Relaxed structures from a DFT study of interstitial C at the asymmetric 33.6° grain boundary (-2 -13 5)/(-3 -3 2) (Σ33) in bcc Mo

They can include metastable forms and reference structures, such as a clean host or a free molecule. Learned potentials proposed many of the starting structures, and made any amorphous part.

The boundary with its guest (C2Mo280), relaxed in r2SCAN:
282
Lattice="10.4499 0 0.0024 0 13.3676 -0.0081 4.3384 5.4133 31.876" pbc="T T T"
Mo 2.848 9.285 0.106
Mo 8.073 9.283 0.104
Mo 3.327 1.112 0.341
Mo 8.554 1.113 0.34
Mo 3.799 6.314 0.566
Mo 9.024 6.314 0.565
Mo 4.27 11.513 0.78
Mo 9.496 11.511 0.78
Mo 4.752 3.342 1.013
Mo 9.979 3.343 1.014
Mo 5.226 8.541 1.226
Mo 10.451 8.54 1.224
Mo 0.476 0.372 1.459
Mo 5.701 0.373 1.456
Mo 0.954 5.566 1.683
Mo 6.178 5.568 1.681
Mo 1.42 10.772 1.912
Mo 6.643 10.771 1.908
Mo 1.903 2.602 2.136
Mo 7.132 2.601 2.133
Mo 2.375 7.796 2.346
Mo 7.599 7.794 2.342
Mo 2.851 12.999 2.583
Mo 8.079 12.998 2.579
Mo 3.334 4.826 2.8
Mo 8.562 4.825 2.801
Mo 3.787 10.026 3.016
Mo 9.012 10.026 3.013
Mo 4.278 1.86 3.253
Mo 9.505 1.862 3.269
Mo 9.972 7.049 3.471
Mo 4.745 7.051 3.471
Mo 5.21 12.249 3.684
Mo 10.44 12.251 3.688
Mo 5.721 4.087 3.931
Mo 10.945 4.083 3.944
Mo 0.94 9.274 4.131
Mo 6.162 9.274 4.13
Mo 6.656 1.117 4.349
Mo 1.427 1.117 4.362
Mo 1.893 6.293 4.582
Mo 7.118 6.292 4.581
Mo 2.356 11.515 4.841
Mo 7.59 11.503 4.823
Mo 8.107 3.364 5.049
Mo 2.87 3.366 5.053
Mo 3.315 8.54 5.248
Mo 8.54 8.529 5.24
Mo 9.033 13.732 5.494
Mo 3.805 13.752 5.501
Mo 4.274 5.547 5.696
Mo 9.506 5.535 5.698
Mo 4.686 10.733 5.905
Mo 9.907 10.731 5.898
Mo 5.241 2.66 6.133
Mo 10.465 2.632 6.214
Mo 5.686 7.804 6.367
Mo 10.913 7.807 6.368
Mo 6.163 12.992 6.515
Mo 0.912 12.993 6.55
Mo 1.47 4.786 6.9
Mo 6.702 4.787 6.896
Mo 1.862 9.954 7.026
Mo 7.08 9.962 7.029
Mo 2.405 1.969 7.225
Mo 7.674 1.95 7.217
Mo 2.845 7.066 7.388
Mo 8.066 7.062 7.38
Mo 3.171 12.437 7.796
Mo 8.412 12.377 7.793
Mo 3.852 4.009 8.19
Mo 9.083 4.039 8.2
Mo 4.193 9.098 8.259
Mo 9.398 9.094 8.251
Mo 5.162 14.554 8.291
Mo 5.266 6.277 8.442
Mo 10.496 6.279 8.449
Mo 10.303 14.394 8.404
Mo 5.413 11.428 8.582
Mo 10.666 11.37 8.578
Mo 2.564 5.967 9.646
Mo 7.791 5.985 9.65
Mo 2.682 10.616 9.74
Mo 7.892 10.634 9.73
C 4.32 13.262 9.672
Mo 2.64 14.836 9.703
Mo 7.826 14.945 9.686
Mo 11.637 3.731 9.978
Mo 6.399 3.765 9.995
Mo 6.521 8.37 9.983
Mo 11.755 8.385 9.974
Mo 6.482 12.798 10.405
Mo 11.729 12.774 10.412
Mo 4.985 6.004 10.943
Mo 10.211 6.003 10.939
Mo 5.054 10.431 11.023
Mo 10.279 10.465 11.001
Mo 5.027 15.02 10.968
Mo 10.258 14.998 10.952
Mo 3.563 3.774 11.494
Mo 8.794 3.788 11.505
Mo 3.613 8.243 11.474
Mo 8.838 8.255 11.471
Mo 3.655 12.727 11.638
Mo 8.908 12.752 11.564
Mo 2.139 6.042 12.215
Mo 7.364 6.044 12.217
Mo 2.191 10.476 12.314
Mo 7.417 10.495 12.303
Mo 2.169 14.982 12.297
Mo 7.4 14.982 12.279
Mo 5.969 3.817 12.88
Mo 11.197 3.822 12.879
Mo 5.982 8.249 12.865
Mo 11.204 8.248 12.86
Mo 5.997 12.734 12.991
Mo 11.209 12.732 12.986
Mo 4.529 6.027 13.558
Mo 9.754 6.031 13.555
Mo 4.554 10.477 13.626
Mo 9.776 10.486 13.61
Mo 4.54 14.965 13.615
Mo 9.765 14.972 13.601
Mo 3.121 3.821 14.235
Mo 8.346 3.821 14.234
Mo 3.13 8.251 14.227
Mo 8.352 8.258 14.221
Mo 3.13 12.725 14.312
Mo 8.365 12.733 14.275
Mo 6.915 6.038 14.9
Mo 12.138 6.038 14.901
Mo 6.929 10.484 14.942
Mo 12.152 10.483 14.944
Mo 6.922 14.958 14.949
Mo 12.143 14.958 14.954
Mo 5.504 3.811 15.588
Mo 10.723 3.809 15.584
Mo 5.501 8.259 15.585
Mo 10.72 8.267 15.578
Mo 5.511 12.718 15.637
Mo 10.728 12.724 15.627
Mo 9.285 6.044 16.241
Mo 4.067 6.038 16.252
Mo 4.076 10.494 16.301
Mo 9.295 10.502 16.293
Mo 4.073 14.953 16.295
Mo 9.292 14.951 16.29
Mo 2.653 3.803 16.924
Mo 7.873 3.803 16.93
Mo 2.644 8.278 16.935
Mo 7.867 8.277 16.937
Mo 2.658 12.723 16.977
Mo 7.881 12.723 16.978
Mo 6.431 6.029 17.603
Mo 11.665 6.036 17.566
Mo 6.45 14.941 17.645
Mo 11.674 14.941 17.643
Mo 6.444 10.504 17.658
Mo 11.665 10.511 17.651
Mo 5.03 3.79 18.277
Mo 10.256 3.797 18.263
Mo 5.02 8.275 18.268
Mo 10.242 8.284 18.252
Mo 5.042 12.73 18.323
Mo 10.266 12.734 18.321
Mo 3.586 6.029 18.892
Mo 8.798 6.027 18.888
Mo 3.591 10.514 19.019
Mo 8.814 10.512 19.014
Mo 3.598 14.939 18.999
Mo 8.826 14.945 18.998
Mo 7.395 3.78 19.599
Mo 12.626 3.78 19.581
Mo 7.378 8.266 19.576
Mo 12.605 8.286 19.565
Mo 7.431 12.718 19.661
Mo 12.657 12.72 19.664
Mo 11.14 6.034 20.24
Mo 5.888 6.009 20.314
Mo 5.957 10.506 20.407
Mo 11.182 10.519 20.404
Mo 6.001 14.974 20.373
Mo 11.233 14.987 20.384
Mo 9.768 3.742 20.91
Mo 4.537 3.763 20.926
Mo 4.517 8.297 20.877
Mo 9.742 8.331 20.855
Mo 4.585 12.759 20.939
Mo 9.811 12.758 20.935
Mo 3.066 5.988 21.466
Mo 8.314 5.963 21.473
Mo 3.041 10.376 21.905
Mo 8.274 10.391 21.895
Mo 3.159 15.031 21.9
Mo 8.396 14.997 21.883
Mo 6.904 8.128 22.148
Mo 12.114 8.146 22.139
Mo 6.97 3.817 22.193
Mo 12.155 3.925 22.176
C 10.468 5.518 22.199
Mo 7.004 12.777 22.228
Mo 12.231 12.794 22.232
Mo 9.382 7.333 23.296
Mo 4.13 7.392 23.301
Mo 4.3 12.483 23.43
Mo 9.53 12.484 23.436
Mo 4.493 4.368 23.474
Mo 9.633 4.208 23.587
Mo 5.398 9.668 23.627
Mo 10.602 9.664 23.619
Mo 5.713 14.723 23.678
Mo 10.944 14.752 23.688
Mo 11.625 6.324 24.082
Mo 6.383 6.384 24.085
Mo 6.73 11.7 24.498
Mo 11.95 11.695 24.49
Mo 7.121 16.811 24.661
Mo 12.391 16.793 24.654
Mo 7.715 8.799 24.85
Mo 12.933 8.808 24.853
Mo 8.094 13.974 24.983
Mo 13.325 13.976 24.978
Mo 13.884 5.768 25.328
Mo 8.633 5.769 25.363
Mo 3.883 10.955 25.51
Mo 9.109 10.957 25.511
Mo 4.33 16.129 25.665
Mo 9.555 16.101 25.745
Mo 4.888 8.031 25.98
Mo 10.11 8.029 25.973
Mo 5.289 13.227 26.18
Mo 10.521 13.214 26.182
Mo 5.763 5.029 26.384
Mo 10.99 5.009 26.377
Mo 6.255 10.232 26.638
Mo 11.48 10.222 26.63
Mo 6.689 15.398 26.829
Mo 11.925 15.396 26.825
Mo 12.44 7.247 27.038
Mo 7.205 7.259 27.055
Mo 7.678 12.469 27.298
Mo 12.902 12.468 27.296
Mo 8.14 17.644 27.53
Mo 13.369 17.644 27.516
Mo 8.634 9.487 27.749
Mo 13.856 9.487 27.748
Mo 3.85 14.679 27.935
Mo 9.074 14.674 27.947
Mo 4.355 6.511 28.191
Mo 9.585 6.513 28.195
Mo 4.824 11.712 28.407
Mo 10.05 11.711 28.408
Mo 5.29 16.899 28.609
Mo 10.518 16.902 28.625
Mo 5.784 8.736 28.865
Mo 11.009 8.735 28.863
Mo 6.234 13.937 29.077
Mo 11.462 13.936 29.078
Mo 6.717 5.763 29.3
Mo 11.945 5.762 29.295
Mo 7.197 10.967 29.536
Mo 12.42 10.966 29.533
Mo 7.664 16.16 29.745
Mo 12.893 16.16 29.742
Mo 8.153 7.99 29.97
Mo 13.375 7.99 29.966
Mo 8.617 13.194 30.198
Mo 13.842 13.195 30.196
Mo 9.095 18.389 30.422
Mo 14.319 18.389 30.419
Mo 4.344 10.221 30.654
Mo 9.57 10.221 30.653
Mo 4.816 15.419 30.865
Mo 10.043 15.419 30.865
Mo 10.526 7.249 31.098
Mo 5.3 7.25 31.098
Mo 5.771 12.448 31.314
Mo 10.997 12.448 31.313
Mo 6.242 17.649 31.539
Mo 11.469 17.649 31.538
Mo 6.723 9.478 31.774
Mo 11.948 9.477 31.772
